Relaxed structures: Fm-3m CaO(100) on P4/nbm BaAl2Te4(100)

10 cells of CaO(100) on 2 of BaAl2Te4(100), with [011] along [001]; the film is strained by +0.8% and −0.9% in the plane and +0.3% along its normal. The learned potential PET-MAD placed the film on the substrate, for up to three pairs of terminations. DFT then relaxed up to 6 Å on each side of the interface, with the rest of the substrate held and the rest of the film rigid, and the same atoms of each slab alone.

The interface (20 Al, 10 Ba, 80 Ca, 80 O and 40 Te atoms), relaxed in r2SCAN+rVV10:
230
Lattice="6.7176 0 0 0 17.0857 0 0 0 53.76" pbc="T T F"
Te 1.679 2.79 6.888
Te 5.042 5.761 6.887
Te 1.679 11.333 6.888
Te 5.042 14.304 6.887
Al 6.717 4.273 8.248
Al 6.717 12.816 8.248
Al 3.36 4.275 8.274
Al 3.36 12.818 8.274
Ba 6.716 0 8.496
Ba 6.716 8.543 8.496
Te 5.037 2.844 9.731
Te 1.68 5.702 9.732
Te 5.037 11.387 9.731
Te 1.68 14.245 9.732
Te 1.693 1.444 11.199
Te 5.026 7.101 11.196
Te 1.693 9.986 11.199
Te 5.026 15.644 11.196
Al 0 0 12.621
Al 3.359 0 12.621
Ba 0 4.271 12.621
Al 0 8.543 12.621
Al 3.359 8.543 12.621
Ba 0 12.814 12.621
Te 5.028 1.436 14.057
Te 1.69 7.107 14.057
Te 5.028 9.979 14.057
Te 1.69 15.65 14.057
Te 1.69 2.836 15.457
Te 5.028 5.707 15.457
Te 1.69 11.378 15.457
Te 5.028 14.25 15.457
Ba 0 0 16.893
Al 0 4.271 16.893
Al 3.359 4.271 16.893
Ba 0 8.543 16.893
Al 0 12.814 16.893
Al 3.359 12.814 16.893
Te 5.028 2.836 18.329
Te 1.69 5.707 18.329
Te 5.028 11.378 18.329
Te 1.69 14.25 18.329
Te 1.69 1.436 19.729
Te 5.028 7.107 19.729
Te 1.69 9.979 19.729
Te 5.028 15.65 19.729
Al 0 0 21.164
Al 3.359 0 21.164
Ba 0 4.271 21.164
Al 0 8.543 21.164
Al 3.359 8.543 21.164
Ba 0 12.814 21.164
Te 5.025 1.44 22.597
Te 1.691 7.102 22.597
Te 5.03 9.972 22.603
Te 1.686 15.657 22.604
Te 1.671 11.363 24.019
Te 5.041 14.263 24.019
Te 1.671 2.829 24.056
Te 5.04 5.711 24.053
Ba 6.686 0.017 25.393
Ba 0.023 8.523 25.39
Al 3.355 12.813 25.434
Al 3.355 4.271 25.494
Al 6.714 4.271 25.526
Al 6.714 12.813 25.479
Te 5.017 11.317 26.81
Te 1.693 14.307 26.81
Te 5.023 2.84 26.939
Te 1.687 5.705 26.937
Ca 5.01 0.881 30.146
Ca 1.657 4.285 30.118
Ca 5.016 4.287 30.117
Ca 1.663 7.692 30.147
O 6.703 9.399 30.116
Ca 1.661 11.135 30.134
Ca 5.014 11.133 30.135
Ca 1.659 14.526 30.135
Ca 5.011 14.524 30.135
O 6.687 16.259 30.114
Ca 1.664 0.874 30.164
O 3.324 2.573 30.184
O 6.71 2.568 30.178
O 3.349 6 30.185
O 6.681 6.005 30.176
Ca 5.009 7.699 30.164
O 3.33 9.408 30.16
O 3.337 12.829 30.199
O 6.695 12.83 30.2
O 3.342 16.251 30.16
O 1.655 0.863 32.498
O 5.018 0.867 32.494
Ca 3.336 2.585 32.506
Ca 6.695 2.584 32.504
O 1.656 4.289 32.498
O 5.016 4.284 32.498
Ca 3.336 5.988 32.506
Ca 6.695 5.989 32.504
O 1.655 7.706 32.495
O 5.018 7.71 32.498
Ca 3.335 9.416 32.503
Ca 6.697 9.414 32.498
O 1.655 11.115 32.493
O 5.018 11.114 32.502
Ca 3.336 12.829 32.508
Ca 6.695 12.829 32.507
O 1.654 14.546 32.502
O 5.018 14.544 32.493
Ca 3.337 16.243 32.503
Ca 6.693 16.245 32.498
Ca 1.657 0.869 34.891
Ca 5.016 0.869 34.891
O 3.336 2.578 34.891
O 6.695 2.578 34.891
Ca 1.657 4.287 34.891
Ca 5.016 4.287 34.891
O 3.336 5.995 34.891
O 6.695 5.995 34.891
Ca 1.657 7.704 34.891
Ca 5.016 7.704 34.891
O 3.336 9.412 34.891
O 6.695 9.412 34.891
Ca 1.657 11.121 34.891
Ca 5.016 11.121 34.891
O 3.336 12.829 34.891
O 6.695 12.829 34.891
Ca 1.657 14.538 34.891
Ca 5.016 14.538 34.891
O 3.336 16.247 34.891
O 6.695 16.247 34.891
O 1.657 0.869 37.294
O 5.016 0.869 37.294
Ca 3.336 2.578 37.294
Ca 6.695 2.578 37.294
O 1.657 4.287 37.294
O 5.016 4.287 37.294
Ca 3.336 5.995 37.294
Ca 6.695 5.995 37.294
O 1.657 7.704 37.294
O 5.016 7.704 37.294
Ca 3.336 9.412 37.294
Ca 6.695 9.412 37.294
O 1.657 11.121 37.294
O 5.016 11.121 37.294
Ca 3.336 12.829 37.294
Ca 6.695 12.829 37.294
O 1.657 14.538 37.294
O 5.016 14.538 37.294
Ca 3.336 16.247 37.294
Ca 6.695 16.247 37.294
Ca 1.657 0.869 39.697
Ca 5.016 0.869 39.697
O 3.336 2.578 39.697
O 6.695 2.578 39.697
Ca 1.657 4.287 39.697
Ca 5.016 4.287 39.697
O 3.336 5.995 39.697
O 6.695 5.995 39.697
Ca 1.657 7.704 39.697
Ca 5.016 7.704 39.697
O 3.336 9.412 39.697
O 6.695 9.412 39.697
Ca 1.657 11.121 39.697
Ca 5.016 11.121 39.697
O 3.336 12.829 39.697
O 6.695 12.829 39.697
Ca 1.657 14.538 39.697
Ca 5.016 14.538 39.697
O 3.336 16.247 39.697
O 6.695 16.247 39.697
O 1.657 0.869 42.1
O 5.016 0.869 42.1
Ca 3.336 2.578 42.1
Ca 6.695 2.578 42.1
O 1.657 4.287 42.1
O 5.016 4.287 42.1
Ca 3.336 5.995 42.1
Ca 6.695 5.995 42.1
O 1.657 7.704 42.1
O 5.016 7.704 42.1
Ca 3.336 9.412 42.1
Ca 6.695 9.412 42.1
O 1.657 11.121 42.1
O 5.016 11.121 42.1
Ca 3.336 12.829 42.1
Ca 6.695 12.829 42.1
O 1.657 14.538 42.1
O 5.016 14.538 42.1
Ca 3.336 16.247 42.1
Ca 6.695 16.247 42.1
Ca 1.658 0.869 44.491
Ca 5.017 0.869 44.491
O 3.335 2.578 44.481
O 6.694 2.578 44.481
Ca 1.658 4.286 44.491
Ca 5.017 4.286 44.491
O 3.335 5.995 44.481
O 6.694 5.995 44.481
Ca 1.658 7.703 44.491
Ca 5.017 7.703 44.491
O 3.335 9.412 44.481
O 6.694 9.412 44.481
Ca 1.658 11.12 44.491
Ca 5.017 11.12 44.491
O 3.335 12.829 44.481
O 6.694 12.829 44.481
Ca 1.658 14.537 44.491
Ca 5.017 14.537 44.491
O 3.335 16.246 44.481
O 6.694 16.246 44.481
O 1.656 0.866 46.827
O 5.015 0.866 46.827
O 1.656 4.283 46.827
O 5.015 4.283 46.827
O 1.656 7.701 46.827
O 5.015 7.701 46.827
O 1.656 11.118 46.827
O 5.015 11.118 46.827
O 1.656 14.535 46.827
O 5.015 14.535 46.827
Ca 3.337 2.575 46.858
Ca 6.696 2.575 46.858
Ca 3.337 5.992 46.858
Ca 6.696 5.992 46.858
Ca 3.337 9.409 46.858
Ca 6.696 9.409 46.858
Ca 3.337 12.826 46.858
Ca 6.696 12.826 46.858
Ca 3.337 16.244 46.858
Ca 6.696 16.244 46.858

The strained slab of Fm-3m CaO(100) alone (80 Ca and 80 O atoms), relaxed in r2SCAN+rVV10:
160
Lattice="6.7176 0 0 0 17.0857 0 0 0 30.24" pbc="T T F"
Ca 1.655 0.87 6.768
Ca 5.013 0.87 6.768
O 3.333 2.579 6.79
O 6.692 2.579 6.79
Ca 1.655 4.287 6.768
Ca 5.013 4.287 6.768
O 3.333 5.996 6.79
O 6.692 5.996 6.79
Ca 1.655 7.705 6.768
Ca 5.013 7.705 6.768
O 3.333 9.413 6.79
O 6.692 9.413 6.79
Ca 1.655 11.122 6.768
Ca 5.013 11.122 6.768
O 3.333 12.83 6.79
O 6.692 12.83 6.79
Ca 1.655 14.539 6.768
Ca 5.013 14.539 6.768
O 3.333 16.247 6.79
O 6.692 16.247 6.79
O 1.654 0.871 9.119
O 5.013 0.871 9.119
Ca 3.334 2.579 9.129
Ca 6.693 2.579 9.129
O 1.654 4.288 9.119
O 5.013 4.288 9.119
Ca 3.334 5.996 9.129
Ca 6.693 5.996 9.129
O 1.654 7.705 9.119
O 5.013 7.705 9.119
Ca 3.334 9.414 9.129
Ca 6.693 9.414 9.129
O 1.654 11.122 9.119
O 5.013 11.122 9.119
Ca 3.334 12.831 9.129
Ca 6.693 12.831 9.129
O 1.654 14.539 9.119
O 5.013 14.539 9.119
Ca 3.334 16.248 9.129
Ca 6.693 16.248 9.129
Ca 1.654 0.871 11.516
Ca 5.013 0.871 11.516
O 3.334 2.58 11.516
O 6.693 2.58 11.516
Ca 1.654 4.289 11.516
Ca 5.013 4.289 11.516
O 3.334 5.997 11.516
O 6.693 5.997 11.516
Ca 1.654 7.706 11.516
Ca 5.013 7.706 11.516
O 3.334 9.414 11.516
O 6.693 9.414 11.516
Ca 1.654 11.123 11.516
Ca 5.013 11.123 11.516
O 3.334 12.832 11.516
O 6.693 12.832 11.516
Ca 1.654 14.54 11.516
Ca 5.013 14.54 11.516
O 3.334 16.249 11.516
O 6.693 16.249 11.516
O 1.654 0.871 13.919
O 5.013 0.871 13.919
Ca 3.334 2.58 13.919
Ca 6.693 2.58 13.919
O 1.654 4.289 13.919
O 5.013 4.289 13.919
Ca 3.334 5.997 13.919
Ca 6.693 5.997 13.919
O 1.654 7.706 13.919
O 5.013 7.706 13.919
Ca 3.334 9.414 13.919
Ca 6.693 9.414 13.919
O 1.654 11.123 13.919
O 5.013 11.123 13.919
Ca 3.334 12.832 13.919
Ca 6.693 12.832 13.919
O 1.654 14.54 13.919
O 5.013 14.54 13.919
Ca 3.334 16.249 13.919
Ca 6.693 16.249 13.919
Ca 1.654 0.871 16.322
Ca 5.013 0.871 16.322
O 3.334 2.58 16.322
O 6.693 2.58 16.322
Ca 1.654 4.289 16.322
Ca 5.013 4.289 16.322
O 3.334 5.997 16.322
O 6.693 5.997 16.322
Ca 1.654 7.706 16.322
Ca 5.013 7.706 16.322
O 3.334 9.414 16.322
O 6.693 9.414 16.322
Ca 1.654 11.123 16.322
Ca 5.013 11.123 16.322
O 3.334 12.832 16.322
O 6.693 12.832 16.322
Ca 1.654 14.54 16.322
Ca 5.013 14.54 16.322
O 3.334 16.249 16.322
O 6.693 16.249 16.322
O 1.654 0.871 18.725
O 5.013 0.871 18.725
Ca 3.334 2.58 18.725
Ca 6.693 2.58 18.725
O 1.654 4.289 18.725
O 5.013 4.289 18.725
Ca 3.334 5.997 18.725
Ca 6.693 5.997 18.725
O 1.654 7.706 18.725
O 5.013 7.706 18.725
Ca 3.334 9.414 18.725
Ca 6.693 9.414 18.725
O 1.654 11.123 18.725
O 5.013 11.123 18.725
Ca 3.334 12.832 18.725
Ca 6.693 12.832 18.725
O 1.654 14.54 18.725
O 5.013 14.54 18.725
Ca 3.334 16.249 18.725
Ca 6.693 16.249 18.725
Ca 1.655 0.87 21.116
Ca 5.014 0.87 21.116
O 3.333 2.58 21.106
O 6.692 2.58 21.106
Ca 1.655 4.288 21.116
Ca 5.014 4.288 21.116
O 3.333 5.997 21.106
O 6.692 5.997 21.106
Ca 1.655 7.705 21.116
Ca 5.014 7.705 21.116
O 3.333 9.414 21.106
O 6.692 9.414 21.106
Ca 1.655 11.122 21.116
Ca 5.014 11.122 21.116
O 3.333 12.831 21.106
O 6.692 12.831 21.106
Ca 1.655 14.539 21.116
Ca 5.014 14.539 21.116
O 3.333 16.248 21.106
O 6.692 16.248 21.106
O 1.654 0.868 23.451
O 5.013 0.868 23.451
Ca 3.335 2.577 23.482
Ca 6.694 2.577 23.482
O 1.654 4.285 23.451
O 5.013 4.285 23.451
Ca 3.335 5.994 23.482
Ca 6.694 5.994 23.482
O 1.654 7.703 23.451
O 5.013 7.703 23.451
Ca 3.335 9.411 23.482
Ca 6.694 9.411 23.482
O 1.654 11.12 23.451
O 5.013 11.12 23.451
Ca 3.335 12.829 23.482
Ca 6.694 12.829 23.482
O 1.654 14.537 23.451
O 5.013 14.537 23.451
Ca 3.335 16.246 23.482
Ca 6.694 16.246 23.482
